Relaxed structures from a DFT study of these cases:
- an O vacancy with added 2 H near the interface of amorphous HfO2 on amorphous InGaZnO4
- an O vacancy near the interface of amorphous HfO2 on amorphous InGaZnO4

They can include metastable forms and reference structures, such as a clean host or a free molecule. Learned potentials proposed many of the starting structures, and made any amorphous part.

A periodic cell (Ga20H2Hf40In20O159Zn20, charge +4), relaxed in r2SCAN:
261
Lattice="11 0 0 0 11 0 0 0 26.3517" pbc="T T T"
O 7.856 1.038 0.049
O 5.997 8.393 0.057
In 1.663 9.32 0.286
O 4.283 5.719 0.413
O 5.161 0.078 0.477
O 3.389 8.283 0.713
Ga 0.848 4.335 0.754
O 10.283 5.539 0.81
Zn 5.228 2.054 1.027
In 9.456 2.184 0.959
O 0.175 7.95 1.119
O 7.56 9.773 1.535
Zn 6.957 7.506 1.561
O 7.14 5.424 1.692
In 4.822 9.574 1.874
In 9.652 9.592 1.892
O 0.71 10.309 1.875
In 1.86 1.053 1.985
O 0.768 2.87 2.037
O 1.794 5.398 1.995
Zn 7.241 0.586 2.117
O 3.655 2.155 2.217
Ga 8.958 5.509 2.235
O 8.777 7.466 2.242
O 6.648 2.425 2.342
In 3.611 6.588 2.266
Ga 0.638 6.812 2.505
O 9.243 0.821 2.644
O 9.207 3.658 2.669
O 5.348 7.739 2.771
Zn 2.919 3.76 2.935
Zn 6.174 4.202 2.916
O 3.182 10.455 2.862
O 1.971 7.85 3.158
O 5.824 10.868 3.431
O 4.482 4.879 3.459
O 10.422 5.947 3.617
Ga 1.595 9.628 3.618
Zn 4.215 0.95 3.75
In 0.087 3.878 3.827
Zn 8.131 2.465 3.897
O 10.312 9.299 3.942
O 1.213 0.621 4.125
O 7.662 5.997 4.511
In 9.11 7.612 4.519
In 10.181 0.388 4.624
O 1.979 4.029 4.62
In 5.786 7.198 4.753
Ga 6.826 10.39 4.872
O 6.739 3.29 5.032
O 3.67 6.829 4.951
O 7.286 8.663 4.986
O 8.158 0.702 5.236
O 10.189 2.645 5.214
O 3.725 1.749 5.422
O 2.049 9.438 5.474
In 3.655 4.812 5.569
Ga 7.264 4.828 5.883
In 2.019 0.632 6.124
Zn 5.415 2.175 6.095
Ga 2.999 8.012 6.144
O 5.64 5.617 6.32
O 5.985 0.096 6.369
O 9.928 7.535 6.47
O 10.954 10.766 6.522
O 4.76 8.471 6.729
Zn 0.392 8.82 6.766
Ga 10.646 3.064 6.956
Ga 7.742 0.994 7.097
O 0.085 4.777 7.439
O 8.344 4.908 7.382
O 1.837 7.45 7.445
Ga 4.883 10.137 7.493
O 3.298 4.491 7.604
Ga 9.775 6.108 7.566
O 1.002 1.933 7.654
O 6.465 2.264 7.719
Zn 5.557 6.966 7.729
O 3.159 10.741 7.733
O 9.199 2.18 7.776
Zn 1.759 5.613 8.069
O 8.463 10.635 8.121
In 10.41 0.426 8.469
O 7.215 7.259 8.685
In 7.816 3.478 8.905
O 0.614 9.578 8.859
O 5.75 10.383 9.085
Zn 2.057 2.259 9.192
In 7.588 9.175 9.239
Ga 4.213 4.515 9.28
O 4.55 6.42 9.286
O 10.275 6.691 9.317
Ga 2.404 9.987 9.264
Zn 5.536 1.381 9.433
O 3.961 2.655 9.575
Ga 10.923 8.335 10.043
O 3.667 8.881 10.01
O 6.125 4.455 10.07
O 2.443 5.373 10.145
O 2.228 0.45 10.329
O 7.209 1.959 10.269
O 10.113 0.979 10.461
In 6.371 6.572 10.535
Ga 3.187 7.123 10.535
O 9.06 3.971 10.558
O 9.312 9.063 10.611
Ga 9.686 5.685 10.749
O 1.359 2.72 11.009
O 1.409 7.881 11.065
O 6.548 8.758 11.121
Ga 4.963 9.831 11.073
In 8.295 0.607 11.321
O 5.161 0.648 11.354
Zn 0.688 0.605 11.538
In 3.472 1.793 11.58
Ga 1.771 4.384 11.643
O 8.23 6.403 11.614
Zn 6.794 3.326 11.688
O 0.035 5.186 11.909
O 4.602 6.708 11.923
O 3.569 3.866 12.153
In 9.925 3.183 12.342
In 8.571 8.432 12.51
O 0.433 10.002 12.631
O 4.256 9.364 12.757
O 7.974 2.164 12.877
Ga 4.527 5.17 12.896
Ga 1.095 8.329 12.918
O 8.239 10.518 13.061
O 6.264 4.493 13.234
O 10.82 1.569 13.254
O 10.428 7.491 13.329
O 2.775 1.028 13.397
Zn 5.532 8.136 13.365
O 2.042 6.707 13.459
O 1.286 3.962 13.599
Zn 7.872 5.777 13.608
O 7.244 7.584 13.826
Zn 10.251 10.706 13.897
O 9.457 4.559 13.991
Hf 0.249 5.73 14.065
Zn 3.321 10.293 14.101
Hf 1.473 2.137 14.393
Hf 7.558 1.017 14.601
O 4.279 5.426 14.754
O 1.923 8.861 14.782
O 5.741 2.29 15.137
Hf 2.998 7.082 15.245
O 4.763 8.066 15.301
Hf 5.781 4.253 15.371
O 9.081 10.918 15.445
O 0.813 0.381 15.61
O 6.214 10.852 15.632
O 8.523 2.399 15.727
O 7.447 5.328 15.684
O 2.926 2.572 15.844
O 0.164 2.875 15.915
O 1.713 5.62 15.899
O 10.264 6.059 15.892
O 3.65 10.571 16.073
Hf 9.372 4.244 16.167
Hf 4.527 1.3 16.491
Hf 10.118 1.2 16.614
Hf 5.708 9.21 16.582
Hf 1.375 9.735 16.661
O 7.432 8.168 16.765
O 10.836 8.341 17.041
O 2.465 7.837 17.187
Hf 1.778 3.347 17.405
O 5.617 4.464 17.41
Hf 0.611 6.5 17.414
Hf 7.089 6.237 17.569
O 10.979 4.383 17.707
H 4.579 6.346 17.822
O 8.444 4.737 17.917
O 10.437 10.646 17.883
O 5.83 1.401 18.041
O 5.159 7.104 17.984
Hf 9.038 8.951 17.969
O 9.347 2.077 18.303
O 3.483 2.326 18.261
O 2.299 10.337 18.304
O 1.033 1.913 18.488
O 5.139 9.727 18.502
O 7.904 10.491 18.526
O 2.256 5.144 18.651
O 8.144 7.282 18.931
Hf 5.322 3.176 19.111
H 3.154 5.002 19.117
Hf 3.41 8.612 19.124
O 10.612 6.22 19.226
Hf 9.798 3.884 19.359
Hf 2.511 0.931 19.633
Hf 6.227 0.052 19.734
Hf 9.579 0.548 19.662
O 1.564 7.894 19.729
O 9.868 8.975 19.897
O 6.974 3.116 20.113
O 4.298 4.601 20.172
O 4.716 1.463 20.416
Hf 1.236 5.906 20.494
O 0.5 0.265 20.569
O 8.749 5.019 20.629
O 3.046 10.065 20.591
O 0.458 4.078 20.672
Hf 9.19 6.984 20.668
O 4.114 7.635 20.72
O 9.722 2.283 20.787
O 7.972 0.255 20.889
Hf 0.646 9.246 21.102
O 2.347 2.129 21.322
O 5.915 9.87 21.419
O 10.993 7.089 21.736
Hf 4.415 5.846 21.828
Hf 0.421 2.28 21.902
Hf 7.578 3.83 21.915
O 7.907 7.842 21.895
O 6.344 5.428 22.049
O 2.333 5.986 22.115
Hf 4.08 9.249 22.333
Hf 4.168 2.211 22.415
Hf 7.846 9.827 22.416
O 10.038 9.635 22.483
O 1.983 8.755 22.556
O 4.034 0.232 22.877
O 6.168 2.57 22.865
O 4.011 4.22 23.102
O 8.545 5.349 23.148
O 4.971 7.475 23.164
O 8.745 2.797 23.319
O 0.625 0.824 23.432
O 0.426 3.406 23.546
Hf 7.111 6.775 23.604
Hf 1.353 7.078 23.58
O 8.478 0.113 23.991
O 7.181 8.827 24.073
O 3.278 2.091 24.335
Hf 9.698 4.283 24.425
Hf 10.351 10.446 24.404
O 10.855 6.079 24.535
O 6.077 0.334 24.552
Hf 7.286 1.999 24.609
O 3.815 9.288 24.551
O 2.812 6.386 24.699
O 5.731 5.764 24.805
O 0.541 8.65 24.891
Hf 4.093 0.226 24.984
Hf 1.202 2.014 25.053
Hf 3.971 4.322 25.171
O 8.22 6.574 25.41
Hf 4.456 7.418 25.407
O 5.512 3.057 25.72
O 8.205 3.597 25.685
Hf 7.222 10.033 25.806
O 10.768 0.756 25.894
Hf 9.993 7.272 25.938
O 9.25 9.297 25.91
O 10.74 3.25 25.982
O 2.225 3.7 26.002
O 2.342 0.416 26.163
Zn 6.862 4.932 26.207

A periodic cell (Ga20H2Hf40In20O159Zn20, charge +4), relaxed in r2SCAN:
261
Lattice="11 0 0 0 11 0 0 0 26.3517" pbc="T T T"
O 6.011 8.415 0.045
O 7.91 1.049 0.05
In 1.669 9.346 0.256
O 5.192 0.094 0.482
O 4.279 5.784 0.463
O 3.387 8.309 0.706
Ga 0.856 4.319 0.761
O 10.309 5.552 0.813
In 9.523 2.169 0.973
Zn 5.254 2.037 1.066
O 0.185 7.962 1.099
O 7.59 9.774 1.523
Zn 6.98 7.542 1.562
O 7.165 5.448 1.677
In 4.822 9.593 1.867
In 9.675 9.588 1.887
O 0.724 10.315 1.863
In 1.875 1.057 1.985
O 0.721 2.843 2.023
O 1.806 5.384 1.998
Zn 7.273 0.591 2.116
O 3.661 2.162 2.231
Ga 8.974 5.52 2.245
In 3.604 6.627 2.328
O 8.793 7.479 2.276
O 6.662 2.426 2.376
Ga 0.633 6.802 2.476
O 9.263 0.805 2.642
O 9.209 3.665 2.668
O 5.365 7.765 2.769
Zn 2.947 3.773 2.942
Zn 6.191 4.224 2.881
O 3.184 10.456 2.874
O 1.953 7.85 3.15
O 5.836 10.875 3.418
O 4.505 4.889 3.456
O 10.436 5.945 3.616
Ga 1.574 9.632 3.611
Zn 4.219 0.943 3.763
In 0.095 3.877 3.826
Zn 8.128 2.49 3.915
O 10.347 9.303 3.941
O 1.208 0.638 4.119
O 7.668 6.004 4.52
In 9.125 7.62 4.521
In 10.177 0.395 4.622
O 1.99 4.04 4.611
In 5.805 7.22 4.754
O 3.676 6.844 4.913
Ga 6.827 10.402 4.868
O 7.304 8.68 4.987
O 6.736 3.299 5.057
O 8.152 0.717 5.232
O 10.176 2.657 5.209
O 3.719 1.754 5.422
O 2.04 9.446 5.463
In 3.665 4.828 5.564
Ga 7.255 4.841 5.893
In 2.007 0.641 6.116
Zn 5.404 2.189 6.097
Ga 2.993 8.018 6.116
O 5.632 5.642 6.315
O 5.973 0.103 6.361
O 9.921 7.538 6.475
O 10.944 10.771 6.515
O 4.751 8.48 6.708
Zn 0.388 8.824 6.764
Ga 10.626 3.072 6.954
Ga 7.725 1.001 7.095
O 0.067 4.784 7.437
O 8.324 4.916 7.4
O 1.836 7.448 7.416
Ga 4.863 10.146 7.482
O 0.984 1.941 7.637
O 3.29 4.503 7.59
Ga 9.756 6.114 7.574
O 6.447 2.267 7.725
Zn 5.535 6.983 7.73
O 3.138 10.747 7.724
O 9.182 2.186 7.773
Zn 1.744 5.617 8.053
O 8.445 10.631 8.102
In 10.389 0.425 8.461
O 7.194 7.27 8.682
O 0.583 9.568 8.84
In 7.802 3.475 8.914
O 5.727 10.39 9.077
Zn 2.031 2.269 9.175
In 7.566 9.187 9.24
Ga 4.188 4.524 9.275
O 4.532 6.423 9.282
O 10.242 6.691 9.326
Ga 2.37 9.992 9.251
Zn 5.511 1.396 9.428
O 3.935 2.669 9.563
Ga 10.888 8.344 10.042
O 3.641 8.885 9.976
O 6.101 4.455 10.089
O 2.415 5.386 10.131
O 2.184 0.453 10.314
O 7.197 1.944 10.262
O 10.087 0.972 10.45
In 6.352 6.581 10.529
Ga 3.154 7.137 10.518
O 9.015 3.969 10.589
O 9.275 9.062 10.611
Ga 9.651 5.684 10.757
O 1.34 2.733 10.98
O 1.381 7.896 11.049
Ga 4.933 9.854 11.034
O 6.511 8.767 11.116
In 8.283 0.608 11.336
O 5.114 0.672 11.331
Zn 0.657 0.618 11.546
In 3.421 1.81 11.563
Ga 1.722 4.396 11.629
O 8.199 6.411 11.625
Zn 6.768 3.31 11.678
O 10.998 5.191 11.913
O 4.578 6.736 11.907
O 3.518 3.885 12.153
In 9.876 3.191 12.388
In 8.565 8.437 12.527
O 0.349 9.983 12.591
O 4.217 9.396 12.714
O 7.908 2.154 12.898
Ga 4.456 5.208 12.869
Ga 1.063 8.328 12.908
O 8.173 10.509 13.065
O 6.198 4.487 13.238
O 10.799 1.576 13.251
Zn 5.514 8.183 13.314
O 2.73 1.063 13.38
O 2.024 6.694 13.405
O 10.398 7.487 13.354
O 1.227 3.943 13.593
Zn 7.865 5.795 13.629
O 7.205 7.583 13.826
Zn 10.246 10.722 13.911
O 9.399 4.561 14.004
Hf 0.225 5.721 14.08
Zn 3.326 10.33 14.076
Hf 1.461 2.152 14.439
Hf 7.493 0.965 14.62
O 4.248 5.451 14.741
O 1.896 8.859 14.717
O 5.689 2.282 15.18
Hf 2.995 7.115 15.19
O 4.737 8.168 15.235
Hf 5.739 4.242 15.259
O 9.02 10.874 15.44
O 0.729 0.364 15.538
O 8.477 2.357 15.731
O 7.359 5.259 15.731
O 6.122 10.834 15.673
O 1.658 5.657 15.774
O 2.899 2.6 15.914
O 0.123 2.85 15.945
O 10.202 5.994 15.921
O 3.428 10.685 16.028
Hf 9.303 4.209 16.21
Hf 4.511 1.252 16.548
Hf 10.066 1.166 16.597
Hf 5.85 9.05 16.592
Hf 1.388 9.757 16.591
O 7.62 8.083 16.66
O 10.915 8.29 16.978
O 2.499 7.821 17.12
Hf 0.626 6.409 17.371
Hf 1.739 3.309 17.51
O 5.389 4.506 17.521
Hf 7.067 6.311 17.597
H 4.62 5.088 17.679
O 10.837 4.274 17.774
O 5.308 7.266 17.81
O 10.485 10.584 17.818
Hf 9.149 8.868 17.924
O 8.328 4.66 17.958
O 5.912 1.4 18.072
O 9.287 1.921 18.322
O 3.504 2.221 18.33
O 2.303 10.201 18.304
O 5.099 9.79 18.395
O 1.033 1.795 18.513
O 2.137 5.149 18.507
O 7.927 10.346 18.465
Hf 3.464 8.509 18.901
O 8.164 7.29 18.964
O 10.676 6.32 19.198
Hf 5.377 2.996 19.295
Hf 9.635 3.722 19.383
Hf 2.51 0.807 19.629
Hf 9.667 0.396 19.66
Hf 6.29 10.934 19.674
O 1.773 7.797 19.762
O 9.975 8.986 19.867
O 7.176 3.174 20.078
Hf 1.313 5.743 20.316
H 5.364 7.612 20.45
O 4.895 1.351 20.467
O 4.409 7.454 20.541
O 0.603 0.163 20.557
O 0.427 3.985 20.604
O 3.122 9.945 20.566
O 8.87 5.02 20.724
Hf 9.292 6.979 20.661
O 8.012 0.165 20.837
O 9.789 2.113 20.781
O 4.42 4.047 20.751
Hf 0.801 9.142 21.052
O 2.397 2.038 21.291
O 5.963 9.727 21.34
O 0.084 7.099 21.697
Hf 0.475 2.224 21.869
O 7.999 7.819 21.913
Hf 7.578 3.897 21.955
O 6.386 5.527 22.023
O 2.37 5.961 21.992
Hf 4.4 5.684 22.063
Hf 4.135 9.328 22.35
Hf 4.202 2.298 22.374
Hf 7.941 9.809 22.397
O 10.079 9.624 22.464
O 2.077 8.719 22.57
O 4.161 0.259 22.844
O 6.196 2.632 22.897
O 8.507 5.338 23.245
O 4.961 7.488 23.15
O 8.786 2.794 23.273
O 4.018 4.207 23.325
O 0.663 0.796 23.418
O 0.487 3.379 23.507
Hf 1.377 7.033 23.511
Hf 7.122 6.827 23.611
O 8.522 0.12 23.972
O 7.18 8.864 24.048
O 3.248 2.03 24.27
Hf 9.766 4.239 24.382
Hf 10.393 10.432 24.374
O 10.873 6.058 24.501
O 6.128 0.356 24.565
Hf 7.339 2.002 24.605
O 2.851 6.385 24.648
O 3.854 9.338 24.552
O 5.747 5.802 24.83
O 0.573 8.619 24.854
Hf 4.142 0.274 24.975
Hf 1.248 1.994 25.035
Hf 4.025 4.348 25.354
O 8.22 6.658 25.441
Hf 4.453 7.466 25.412
O 8.242 3.607 25.651
O 5.513 3.022 25.756
Hf 7.262 10.044 25.799
O 10.815 0.739 25.879
Hf 10.037 7.277 25.904
O 9.285 9.3 25.886
O 10.771 3.249 25.956
O 2.265 3.656 26.059
O 2.386 0.424 26.173
Zn 7.01 5.027 26.161

A periodic cell (Ga20H2Hf40In20O159Zn20, charge +2), relaxed in r2SCAN:
261
Lattice="11 0 0 0 11 0 0 0 26.3517" pbc="T T T"
O 7.913 1.04 0.044
O 6.013 8.423 0.04
In 1.674 9.357 0.228
O 5.184 0.108 0.481
O 4.282 5.785 0.464
O 3.386 8.315 0.701
Ga 0.868 4.324 0.759
O 10.341 5.581 0.847
In 9.546 2.148 0.946
Zn 5.251 2.042 1.056
O 0.18 7.986 1.093
Zn 6.989 7.538 1.544
O 7.602 9.768 1.51
O 7.173 5.441 1.675
In 4.827 9.591 1.844
In 9.683 9.592 1.875
O 0.735 10.32 1.854
In 1.889 1.056 1.978
O 0.735 2.843 2.023
O 1.815 5.382 2.003
Zn 7.274 0.591 2.082
O 3.669 2.162 2.239
Ga 8.979 5.52 2.249
In 3.606 6.634 2.312
O 8.793 7.476 2.288
O 6.661 2.425 2.375
Ga 0.623 6.795 2.45
O 9.267 0.808 2.635
O 9.219 3.663 2.662
O 5.373 7.766 2.761
Zn 2.952 3.778 2.936
Zn 6.193 4.223 2.881
O 3.194 10.45 2.872
O 1.943 7.842 3.141
O 5.848 10.872 3.402
O 4.51 4.892 3.456
O 10.444 5.946 3.624
Ga 1.58 9.627 3.601
Zn 4.231 0.933 3.76
In 0.101 3.876 3.824
Zn 8.128 2.482 3.894
O 10.352 9.308 3.932
O 1.217 0.635 4.116
O 7.677 6.005 4.518
In 9.137 7.621 4.521
In 10.187 0.397 4.618
O 1.998 4.038 4.609
In 5.815 7.223 4.746
O 3.686 6.852 4.902
Ga 6.839 10.407 4.855
O 6.742 3.302 5.047
O 7.315 8.684 4.979
O 8.162 0.721 5.224
O 10.191 2.652 5.21
O 3.727 1.742 5.42
O 2.054 9.444 5.453
In 3.667 4.84 5.562
Ga 7.264 4.84 5.89
In 2.016 0.631 6.118
Zn 5.41 2.19 6.096
Ga 3.006 8.021 6.114
O 5.976 0.108 6.339
O 5.642 5.649 6.306
O 9.929 7.533 6.475
O 10.956 10.761 6.51
O 4.765 8.483 6.699
Zn 0.403 8.813 6.777
Ga 10.633 3.066 6.959
Ga 7.733 1.001 7.094
O 0.082 4.779 7.425
O 8.339 4.909 7.391
O 1.843 7.431 7.394
Ga 4.879 10.15 7.477
O 0.994 1.934 7.632
O 3.303 4.5 7.581
Ga 9.77 6.109 7.58
O 6.458 2.267 7.716
Zn 5.552 6.985 7.733
O 3.146 10.73 7.726
O 9.189 2.182 7.777
Zn 1.755 5.611 8.084
O 8.459 10.614 8.069
In 10.399 0.406 8.46
O 7.203 7.273 8.684
O 0.608 9.549 8.834
In 7.799 3.481 8.924
O 5.749 10.41 9.054
Zn 2.025 2.273 9.185
In 7.57 9.195 9.243
Ga 4.206 4.532 9.27
O 4.52 6.441 9.263
O 10.272 6.673 9.325
Ga 2.389 9.997 9.274
Zn 5.498 1.388 9.445
O 3.936 2.673 9.566
O 6.103 4.477 10.039
O 3.653 8.904 10.029
O 2.413 5.386 10.116
Ga 10.907 8.334 10.05
O 2.162 0.463 10.312
O 7.174 1.965 10.276
O 10.089 0.94 10.435
Ga 3.166 7.133 10.542
O 9.039 3.959 10.582
In 6.343 6.601 10.55
O 9.288 9.04 10.589
Ga 9.655 5.681 10.768
O 1.341 2.746 10.975
O 1.396 7.899 11.062
O 6.524 8.778 11.096
Ga 4.944 9.832 11.115
In 8.287 0.635 11.345
O 5.08 0.662 11.332
Zn 0.649 0.604 11.573
In 3.402 1.828 11.583
Ga 1.726 4.404 11.638
O 8.202 6.411 11.613
Zn 6.759 3.333 11.697
O 0.013 5.2 11.917
O 4.566 6.743 11.88
O 3.511 3.906 12.161
In 9.872 3.207 12.423
In 8.583 8.424 12.514
O 0.295 9.951 12.586
O 4.282 9.409 12.816
O 7.909 2.15 12.896
Ga 4.494 5.222 12.868
Ga 1.062 8.319 12.939
O 8.11 10.492 13.03
O 10.766 1.551 13.23
O 6.214 4.505 13.185
O 2.654 1.032 13.353
O 2.037 6.694 13.417
O 10.403 7.471 13.368
Zn 5.558 8.263 13.55
O 1.191 3.902 13.608
Zn 7.809 5.769 13.69
O 7.247 7.588 13.826
Zn 10.193 10.71 13.911
O 9.398 4.567 14.004
Hf 0.25 5.713 14.102
Zn 3.32 10.347 14.139
Hf 1.422 2.115 14.479
Hf 7.396 0.964 14.606
O 4.285 5.507 14.707
O 1.904 8.858 14.718
O 5.618 2.24 15.101
Hf 3.046 7.142 15.221
Hf 5.676 4.21 15.367
O 4.773 8.214 15.399
O 8.912 10.85 15.404
O 0.618 0.315 15.528
O 8.403 2.339 15.728
O 7.35 5.205 15.733
O 6.038 10.835 15.701
O 1.685 5.673 15.775
O 2.853 2.595 15.908
O 10.226 5.954 15.927
O 0.055 2.797 15.954
O 3.275 10.775 16.055
Hf 9.264 4.204 16.202
Hf 9.954 1.13 16.564
Hf 4.525 1.231 16.571
Hf 1.353 9.743 16.613
O 7.604 7.858 16.692
Hf 6.013 9.077 16.82
O 10.877 8.255 16.99
O 2.469 7.825 17.128
O 5.417 4.343 17.333
Hf 0.639 6.392 17.374
Hf 1.754 3.279 17.542
O 10.843 4.247 17.778
Hf 6.883 6.087 17.765
O 10.331 10.543 17.8
Hf 9.053 8.723 17.924
O 8.329 4.581 17.977
O 5.253 7.485 17.996
O 5.978 1.52 18.064
O 7.527 10.029 18.192
O 9.288 1.866 18.339
O 3.533 2.241 18.312
O 4.894 10.052 18.391
O 2.174 10.174 18.366
O 2.111 5.121 18.532
O 1.064 1.789 18.609
Hf 3.504 8.516 18.878
O 8.133 7.188 19.016
Hf 5.436 3.251 19.161
O 10.675 6.305 19.212
Hf 9.664 3.668 19.368
H 6.154 5.269 19.387
Hf 6.273 0.085 19.599
Hf 2.649 0.801 19.646
Hf 9.849 0.358 19.669
O 1.805 7.755 19.757
O 9.966 8.967 19.855
O 7.15 2.982 20.157
Hf 1.315 5.73 20.319
H 5.354 7.505 20.343
O 4.786 1.354 20.407
O 8.097 0.037 20.623
O 0.668 0.131 20.626
O 0.424 3.978 20.639
O 4.412 7.483 20.583
O 3.125 9.909 20.588
O 8.86 4.951 20.702
Hf 9.274 6.92 20.668
O 9.83 2.072 20.787
O 4.398 3.99 20.786
Hf 0.858 9.094 21.013
O 2.4 2.032 21.297
O 5.984 9.828 21.354
O 0.093 7.093 21.704
Hf 0.502 2.217 21.867
Hf 7.571 3.862 21.928
O 7.979 7.816 21.896
Hf 4.419 5.668 21.99
O 2.381 5.942 22.006
O 6.394 5.489 22.093
Hf 4.221 2.31 22.315
Hf 4.177 9.327 22.324
Hf 7.93 9.804 22.324
O 10.07 9.63 22.458
O 2.092 8.703 22.575
O 4.149 0.264 22.838
O 6.203 2.602 22.918
O 8.796 2.799 23.248
O 8.561 5.371 23.212
O 4.976 7.478 23.165
O 4.045 4.232 23.316
O 0.675 0.795 23.435
O 0.497 3.377 23.515
Hf 1.391 7.027 23.495
Hf 7.137 6.82 23.613
O 8.51 0.145 23.926
O 7.206 8.869 24.025
O 3.254 2.055 24.265
Hf 10.382 10.438 24.334
Hf 9.773 4.247 24.354
O 10.894 6.056 24.518
O 6.126 0.355 24.571
Hf 7.36 1.986 24.578
O 3.865 9.344 24.553
O 2.845 6.389 24.673
O 0.569 8.63 24.844
Hf 4.14 0.288 24.947
O 5.768 5.814 24.858
Hf 1.253 2.007 25.032
Hf 4.029 4.351 25.332
O 8.237 6.652 25.45
Hf 4.457 7.462 25.389
O 8.255 3.6 25.625
O 5.528 3.05 25.772
Hf 7.263 10.035 25.775
O 10.799 0.76 25.875
Hf 10.048 7.287 25.89
O 9.286 9.309 25.865
O 10.778 3.277 25.957
O 2.278 3.658 26.068
O 2.385 0.431 26.165
Zn 6.999 4.987 26.166
